Relaxed crystal structures

Ni3Ga (P63/mmc), relaxed in r2SCAN:
{"group": "P6_3/mmc", "cell": {"a": 5.038, "c": 4.038}, "sites": [["Ni", "6h", 0.8357, 0.6714, 0.25], ["Ga", "2c", "1/3", "2/3", 0.25]]}
